Relaxed surfaces of LiNb2O5 (Cmcm)

Miller indices refer to the conventional cell with roughly a = 3.9 Å, b = 10.0 Å, c = 10.6 Å. A slab's termination, or an adsorbate's site, needn't be the most stable one. Unless it was free, the lattice is the bulk crystal's, which may come from another functional.

A (023) slab (12 Li, 24 Nb and 60 O atoms), relaxed in r2SCAN with the first 54 atoms held:
96
Lattice="7.7603 0 0 1.9401 18.1479 0 0 0 22.9032" pbc="T T F"
O 3.88 2.338 6.291
O 7.76 2.338 6.291
O 1.94 8.324 6.484
O 5.82 8.324 6.484
O 3.88 5.31 6.695
O 7.76 5.31 6.695
O 1.94 0.182 6.937
O 5.82 0.182 6.937
Li 1.94 6.408 6.935
Li 5.82 6.408 6.935
O 1.94 12.036 6.933
O 5.82 12.036 6.933
Nb 3.88 0.612 7.345
Nb 7.76 0.612 7.345
Nb 1.94 9.84 7.346
Nb 5.82 9.84 7.346
O 3.88 10.348 7.314
O 7.76 10.348 7.314
Nb 3.88 12.55 7.362
Nb 7.76 12.55 7.362
Nb 3.88 3.746 7.525
Nb 7.76 3.746 7.525
O 3.88 14.324 7.908
O 7.76 14.324 7.908
Li 3.88 16.423 7.933
Li 7.76 16.423 7.933
O 1.94 3.75 8.068
O 5.82 3.75 8.068
O 1.94 17.012 8.41
O 5.82 17.012 8.41
O 3.88 1.672 8.77
O 7.76 1.672 8.77
O 1.94 6.469 8.97
O 5.82 6.469 8.97
O 1.94 9.367 9.204
O 5.82 9.367 9.204
O 3.88 12.221 9.318
O 7.76 12.221 9.318
O 3.88 4.319 9.649
O 7.76 4.319 9.649
Li 3.88 10.249 9.8
Li 7.76 10.249 9.8
Nb 1.94 4.625 10.058
Nb 5.82 4.625 10.058
Nb 3.88 13.943 10.113
Nb 7.76 13.943 10.113
O 1.94 14.38 10.245
O 5.82 14.38 10.245
O 3.88 16.1 10.159
O 7.76 16.1 10.159
Nb 1.94 7.707 10.345
Nb 5.82 7.707 10.345
Nb 1.94 16.536 10.29
Nb 5.82 16.536 10.29
Li 0.29 2.004 10.568
Li 3.846 2.079 10.59
O 7.765 8.012 10.749
O 3.881 7.995 10.756
O 0.721 0.166 10.931
O 3.976 0.103 11.033
O 1.984 2.978 11.18
O 5.709 2.977 11.155
O 1.902 5.857 11.437
O 5.836 5.865 11.431
O 3.877 10.643 11.631
O 7.792 10.647 11.633
O 3.897 13.441 11.979
O 7.755 13.457 11.988
O 5.833 8.617 12.303
O 1.948 8.543 12.353
Li 1.973 14.066 12.484
Li 5.811 14.052 12.479
O 2.059 16.004 12.473
O 5.723 16.124 12.453
Nb 9.572 17.845 12.622
O 7.692 1.963 12.827
Nb 3.897 8.574 12.888
Nb 7.76 8.58 12.877
Nb 1.86 2.395 13.017
Nb 5.772 2.44 12.973
Nb 5.644 17.897 12.978
O 5.808 0.219 13.147
O 3.828 1.901 13.079
Nb 3.889 11.706 13.053
Nb 7.774 11.715 13.052
Li 1.553 5.752 13.443
O 1.847 0.273 13.491
Li 5.724 5.867 13.491
O 1.949 12.134 13.454
O 5.829 12.133 13.454
O 4.023 7.037 13.733
O 7.729 7.003 13.692
O 1.789 3.873 13.946
O 5.816 3.925 13.892
O 3.893 9.991 14.115
O 7.766 9.985 14.109

A (110) slab (6 Li, 12 Nb and 30 O atoms), relaxed in r2SCAN:
48
Lattice="5.3176 0 0 0 10.4271 0 0 0 24.2808" pbc="T T F"
O 1.229 5.682 7.483
O 1.229 9.958 7.483
O 2.063 2.607 7.789
Li 2.298 7.82 8.073
Nb 2.596 0.764 8.167
Nb 2.596 4.449 8.167
O 3.58 6.408 8.353
O 3.58 9.232 8.353
O 4.427 1.14 8.507
O 4.427 4.073 8.507
Li 0.236 2.607 8.933
Nb 5.256 5.935 8.931
Nb 5.256 9.706 8.931
O 0.575 7.82 9.211
O 1.588 0.725 9.783
O 1.588 4.488 9.783
O 4.937 5.68 10.925
O 4.937 9.961 10.925
Li 0.886 7.82 11.375
O 0.504 2.607 11.597
Nb 1.2 0.793 11.745
Nb 1.2 4.42 11.745
O 2.093 6.39 11.891
O 2.093 9.25 11.891
O 2.879 1.177 12.389
O 2.879 4.037 12.389
Nb 3.772 6.007 12.536
Nb 3.772 9.634 12.536
O 4.468 7.82 12.684
Li 4.087 2.607 12.906
O 0.035 0.466 13.356
O 0.035 4.747 13.356
O 3.385 5.939 14.498
O 3.385 9.702 14.498
O 4.398 2.607 15.069
Nb 5.035 0.721 15.35
Nb 5.035 4.492 15.35
Li 4.737 7.82 15.348
O 0.546 6.354 15.774
O 0.546 9.287 15.774
O 1.393 1.195 15.928
O 1.393 4.019 15.928
Nb 2.376 5.978 16.114
Nb 2.376 9.663 16.114
Li 2.675 2.607 16.208
O 2.91 7.82 16.492
O 3.744 0.469 16.798
O 3.744 4.745 16.798

A (110) slab with H added as an adsorbate (1 H, 12 Li, 24 Nb and 60 O atoms), relaxed in r2SCAN with the first 48 atoms held:
97
Lattice="-10.6353 0 0 -5.3176 -10.4271 0 0 0 24.2808" pbc="T T F"
O -9.406 -4.745 6.233
O -4.088 -4.745 6.233
O -9.406 -0.469 6.233
O -4.088 -0.469 6.233
O -13.89 -7.82 6.539
O -8.572 -7.82 6.539
Li -8.337 -2.607 6.823
Li -3.02 -2.607 6.823
Nb -13.356 -9.663 6.917
Nb -8.039 -9.663 6.917
Nb -13.356 -5.978 6.917
Nb -8.039 -5.978 6.917
O -12.373 -4.019 7.103
O -7.055 -4.019 7.103
O -7.055 -1.195 7.103
O -1.737 -1.195 7.103
O -11.526 -9.287 7.257
O -6.208 -9.287 7.257
O -11.526 -6.354 7.257
O -6.208 -6.354 7.257
Li -10.399 -7.82 7.683
Li -5.082 -7.82 7.683
Nb -10.697 -4.492 7.681
Nb -5.379 -4.492 7.681
Nb -10.697 -0.721 7.681
Nb -5.379 -0.721 7.681
O -10.061 -2.607 7.961
O -4.743 -2.607 7.961
O -14.365 -9.702 8.533
O -9.047 -9.702 8.533
O -9.047 -5.939 8.533
O -3.73 -5.939 8.533
O -11.016 -4.747 9.675
O -5.698 -4.747 9.675
O -5.698 -0.466 9.675
O -0.38 -0.466 9.675
Li -9.749 -2.607 10.125
Li -4.432 -2.607 10.125
O -10.131 -7.82 10.347
O -4.813 -7.82 10.347
Nb -14.753 -9.634 10.495
Nb -9.435 -9.634 10.495
Nb -9.435 -6.007 10.495
Nb -4.117 -6.007 10.495
O -8.542 -4.037 10.641
O -3.224 -4.037 10.641
O -8.542 -1.177 10.641
O -3.224 -1.177 10.641
O -13.068 -9.252 11.126
O -7.762 -9.251 11.145
O -13.074 -6.396 11.127
O -7.754 -6.389 11.132
Nb -12.184 -4.429 11.286
Nb -6.864 -4.419 11.288
Nb -6.864 -0.795 11.284
Nb -1.555 -0.8 11.341
O -6.164 -2.607 11.443
O -11.487 -2.603 11.465
Li -11.869 -7.822 11.652
Li -6.554 -7.822 11.658
O -10.61 -9.958 12.098
O -5.267 -9.963 12.086
O -10.602 -5.699 12.105
O -5.285 -5.677 12.107
O -12.588 -4.522 13.234
O -7.269 -4.483 13.243
O -7.267 -0.73 13.239
O -1.86 -0.685 13.281
O -11.563 -7.836 13.801
O -6.213 -7.819 13.751
Li -11.246 -2.57 14.038
Li -5.907 -2.625 14.044
Nb -10.909 -9.698 14.088
Nb -5.62 -9.716 14.089
Nb -10.906 -5.946 14.099
Nb -5.596 -5.944 14.095
O -10.09 -4.08 14.472
O -4.768 -4.089 14.473
O -4.768 -1.162 14.451
O -10.076 -1.148 14.503
O -14.553 -9.262 14.697
O -9.257 -9.242 14.679
O -9.248 -6.423 14.709
O -3.944 -6.424 14.731
Nb -2.94 -4.473 14.85
Nb -8.268 -4.446 14.86
Nb -8.257 -0.756 14.858
Li -7.929 -7.882 15.026
Li -13.292 -7.846 14.994
Nb -3.022 -0.808 15.033
O -7.734 -2.611 15.234
O -2.411 -2.637 15.22
O -12.185 -9.977 15.537
O -6.852 -9.87 15.484
O -12.202 -5.695 15.536
O -6.881 -5.695 15.52
H -3.308 -0.69 16.798

A (110) slab with S added as an adsorbate (12 Li, 24 Nb, 60 O and 1 S atoms), relaxed in r2SCAN with the first 48 atoms held:
97
Lattice="-10.6353 0 0 -5.3176 -10.4271 0 0 0 24.2808" pbc="T T F"
O -9.406 -4.745 6.233
O -4.088 -4.745 6.233
O -9.406 -0.469 6.233
O -4.088 -0.469 6.233
O -13.89 -7.82 6.539
O -8.572 -7.82 6.539
Li -8.337 -2.607 6.823
Li -3.02 -2.607 6.823
Nb -13.356 -9.663 6.917
Nb -8.039 -9.663 6.917
Nb -13.356 -5.978 6.917
Nb -8.039 -5.978 6.917
O -12.373 -4.019 7.103
O -7.055 -4.019 7.103
O -7.055 -1.195 7.103
O -1.737 -1.195 7.103
O -11.526 -9.287 7.257
O -6.208 -9.287 7.257
O -11.526 -6.354 7.257
O -6.208 -6.354 7.257
Li -10.399 -7.82 7.683
Li -5.082 -7.82 7.683
Nb -10.697 -4.492 7.681
Nb -5.379 -4.492 7.681
Nb -10.697 -0.721 7.681
Nb -5.379 -0.721 7.681
O -10.061 -2.607 7.961
O -4.743 -2.607 7.961
O -14.365 -9.702 8.533
O -9.047 -9.702 8.533
O -9.047 -5.939 8.533
O -3.73 -5.939 8.533
O -11.016 -4.747 9.675
O -5.698 -4.747 9.675
O -5.698 -0.466 9.675
O -0.38 -0.466 9.675
Li -9.749 -2.607 10.125
Li -4.432 -2.607 10.125
O -10.131 -7.82 10.347
O -4.813 -7.82 10.347
Nb -14.753 -9.634 10.495
Nb -9.435 -9.634 10.495
Nb -9.435 -6.007 10.495
Nb -4.117 -6.007 10.495
O -8.542 -4.037 10.641
O -3.224 -4.037 10.641
O -8.542 -1.177 10.641
O -3.224 -1.177 10.641
O -13.067 -9.255 11.124
O -7.763 -9.251 11.141
O -13.074 -6.394 11.131
O -7.759 -6.393 11.134
Nb -12.182 -4.435 11.27
Nb -6.863 -4.42 11.29
Nb -6.866 -0.798 11.284
O -6.162 -2.611 11.43
Nb -1.561 -0.803 11.37
O -11.486 -2.601 11.48
Li -11.867 -7.838 11.677
Li -6.546 -7.827 11.665
O -10.62 -9.936 12.1
O -5.258 -9.945 12.081
O -10.606 -5.682 12.111
O -5.292 -5.697 12.114
O -12.62 -4.526 13.234
O -7.277 -4.475 13.24
O -7.277 -0.763 13.225
O -1.826 -0.652 13.28
O -11.515 -7.82 13.785
O -6.227 -7.835 13.805
Li -11.283 -2.518 14.031
Nb -5.657 -9.751 14.088
Nb -10.82 -9.739 14.106
Nb -10.901 -5.951 14.101
Nb -5.582 -5.953 14.11
Li -5.853 -2.581 14.068
O -10.078 -4.061 14.429
O -4.745 -4.079 14.439
O -4.713 -1.109 14.372
O -10.056 -1.161 14.489
O -14.554 -9.287 14.651
O -9.245 -6.392 14.742
O -3.925 -6.405 14.748
O -9.227 -9.211 14.804
Nb -2.923 -4.418 14.839
Nb -8.252 -0.741 14.839
Li -13.287 -7.884 14.948
Nb -8.266 -4.416 14.851
Li -7.932 -7.803 15.076
O -7.717 -2.595 15.243
O -2.373 -2.63 15.252
Nb -3.072 -0.754 15.404
O -12.155 -9.949 15.492
O -12.18 -5.652 15.524
O -6.873 -5.665 15.519
O -6.812 -9.96 15.567
S -3.78 -0.807 17.456

A (110) slab with S added as an adsorbate (12 Li, 24 Nb, 60 O and 1 S atoms), relaxed in r2SCAN with the first 48 atoms held:
97
Lattice="-10.6353 0 0 -5.3176 -10.4271 0 0 0 24.2808" pbc="T T F"
O -9.406 -4.745 6.233
O -4.088 -4.745 6.233
O -9.406 -0.469 6.233
O -4.088 -0.469 6.233
O -13.89 -7.82 6.539
O -8.572 -7.82 6.539
Li -8.337 -2.607 6.823
Li -3.02 -2.607 6.823
Nb -13.356 -9.663 6.917
Nb -8.039 -9.663 6.917
Nb -13.356 -5.978 6.917
Nb -8.039 -5.978 6.917
O -12.373 -4.019 7.103
O -7.055 -4.019 7.103
O -7.055 -1.195 7.103
O -1.737 -1.195 7.103
O -11.526 -9.287 7.257
O -6.208 -9.287 7.257
O -11.526 -6.354 7.257
O -6.208 -6.354 7.257
Li -10.399 -7.82 7.683
Li -5.082 -7.82 7.683
Nb -10.697 -4.492 7.681
Nb -5.379 -4.492 7.681
Nb -10.697 -0.721 7.681
Nb -5.379 -0.721 7.681
O -10.061 -2.607 7.961
O -4.743 -2.607 7.961
O -14.365 -9.702 8.533
O -9.047 -9.702 8.533
O -9.047 -5.939 8.533
O -3.73 -5.939 8.533
O -11.016 -4.747 9.675
O -5.698 -4.747 9.675
O -5.698 -0.466 9.675
O -0.38 -0.466 9.675
Li -9.749 -2.607 10.125
Li -4.432 -2.607 10.125
O -10.131 -7.82 10.347
O -4.813 -7.82 10.347
Nb -14.753 -9.634 10.495
Nb -9.435 -9.634 10.495
Nb -9.435 -6.007 10.495
Nb -4.117 -6.007 10.495
O -8.542 -4.037 10.641
O -3.224 -4.037 10.641
O -8.542 -1.177 10.641
O -3.224 -1.177 10.641
O -7.737 -9.225 11.045
O -13.054 -6.415 11.045
O -13.068 -9.253 11.126
O -7.751 -6.387 11.127
Nb -12.197 -4.452 11.315
Nb -6.863 -4.426 11.285
Nb -6.862 -0.788 11.285
Nb -1.562 -0.761 11.315
O -6.153 -2.607 11.441
Li -11.844 -7.83 11.646
Li -6.528 -7.811 11.647
O -11.516 -2.607 11.559
O -10.615 -9.915 12.113
O -5.258 -9.926 12.096
O -10.575 -5.715 12.096
O -5.297 -5.726 12.114
O -12.614 -4.854 13.215
O -7.273 -4.446 13.228
O -7.272 -0.766 13.228
O -1.98 -0.36 13.214
Li -11.003 -2.607 13.589
Li -5.844 -2.609 13.817
O -11.53 -7.814 13.869
O -6.215 -7.828 13.868
Nb -10.83 -9.722 14.139
Nb -5.655 -9.714 14.114
Nb -10.972 -5.928 14.113
Nb -5.511 -5.921 14.14
O -2.205 -2.606 14.154
O -10.047 -4.059 14.31
O -4.704 -4.07 14.292
O -10.047 -1.155 14.307
O -4.707 -1.146 14.293
O -14.576 -9.295 14.771
O -9.256 -6.347 14.768
Nb -8.271 -4.443 14.822
Nb -8.272 -0.77 14.822
O -9.22 -9.284 14.855
O -3.904 -6.362 14.856
Nb -2.909 -4.241 14.93
Nb -2.911 -0.972 14.93
Li -13.324 -7.869 15.013
Li -8.008 -7.775 15.008
O -7.772 -2.606 15.246
O -12.15 -10.015 15.515
O -6.83 -5.625 15.515
O -6.818 -10.144 15.571
O -12.136 -5.497 15.571
S -3.131 -2.606 16.726

A (110) slab (12 Li, 24 Nb and 60 O atoms), relaxed in r2SCAN with the first 48 atoms held:
96
Lattice="-10.6353 0 0 -5.3176 -10.4271 0 0 0 24.2808" pbc="T T F"
O -9.406 -4.745 6.233
O -4.088 -4.745 6.233
O -9.406 -0.469 6.233
O -4.088 -0.469 6.233
O -13.89 -7.82 6.539
O -8.572 -7.82 6.539
Li -8.337 -2.607 6.823
Li -3.02 -2.607 6.823
Nb -13.356 -9.663 6.917
Nb -8.039 -9.663 6.917
Nb -13.356 -5.978 6.917
Nb -8.039 -5.978 6.917
O -12.373 -4.019 7.103
O -7.055 -4.019 7.103
O -7.055 -1.195 7.103
O -1.737 -1.195 7.103
O -11.526 -9.287 7.257
O -6.208 -9.287 7.257
O -11.526 -6.354 7.257
O -6.208 -6.354 7.257
Li -10.399 -7.82 7.683
Li -5.082 -7.82 7.683
Nb -10.697 -4.492 7.681
Nb -5.379 -4.492 7.681
Nb -10.697 -0.721 7.681
Nb -5.379 -0.721 7.681
O -10.061 -2.607 7.961
O -4.743 -2.607 7.961
O -14.365 -9.702 8.533
O -9.047 -9.702 8.533
O -9.047 -5.939 8.533
O -3.73 -5.939 8.533
O -11.016 -4.747 9.675
O -5.698 -4.747 9.675
O -5.698 -0.466 9.675
O -0.38 -0.466 9.675
Li -9.749 -2.607 10.125
Li -4.432 -2.607 10.125
O -10.131 -7.82 10.347
O -4.813 -7.82 10.347
Nb -14.753 -9.634 10.495
Nb -9.435 -9.634 10.495
Nb -9.435 -6.007 10.495
Nb -4.117 -6.007 10.495
O -8.542 -4.037 10.641
O -3.224 -4.037 10.641
O -8.542 -1.177 10.641
O -3.224 -1.177 10.641
O -13.072 -9.25 11.137
O -7.755 -9.25 11.137
O -13.072 -6.391 11.137
O -7.755 -6.391 11.137
Nb -12.181 -4.421 11.286
Nb -6.863 -4.421 11.286
Nb -6.863 -0.792 11.286
Nb -1.545 -0.792 11.286
O -11.486 -2.607 11.439
O -6.169 -2.607 11.439
Li -11.868 -7.82 11.657
Li -6.551 -7.82 11.657
O -10.599 -9.961 12.105
O -5.282 -9.962 12.105
O -10.6 -5.68 12.105
O -5.282 -5.68 12.105
O -12.57 -4.493 13.248
O -7.251 -4.493 13.248
O -7.251 -0.72 13.248
O -1.934 -0.719 13.248
O -11.56 -7.82 13.818
O -6.242 -7.819 13.817
Nb -10.924 -9.705 14.1
Nb -5.607 -9.704 14.1
Nb -10.925 -5.934 14.1
Nb -5.607 -5.934 14.1
Li -11.218 -2.605 14.096
Li -5.903 -2.605 14.091
O -10.096 -4.074 14.525
O -4.778 -4.073 14.524
O -10.096 -1.138 14.528
O -4.778 -1.138 14.526
O -14.564 -9.232 14.672
O -9.246 -9.231 14.674
O -9.247 -6.407 14.675
O -3.93 -6.407 14.678
Nb -8.264 -4.451 14.862
Nb -2.947 -4.45 14.862
Nb -8.263 -0.762 14.863
Nb -2.946 -0.762 14.863
Li -13.284 -7.819 14.962
Li -7.965 -7.818 14.96
O -7.733 -2.607 15.234
O -2.414 -2.606 15.236
O -12.215 -9.957 15.549
O -6.897 -9.957 15.549
O -12.216 -5.682 15.549
O -6.898 -5.683 15.548
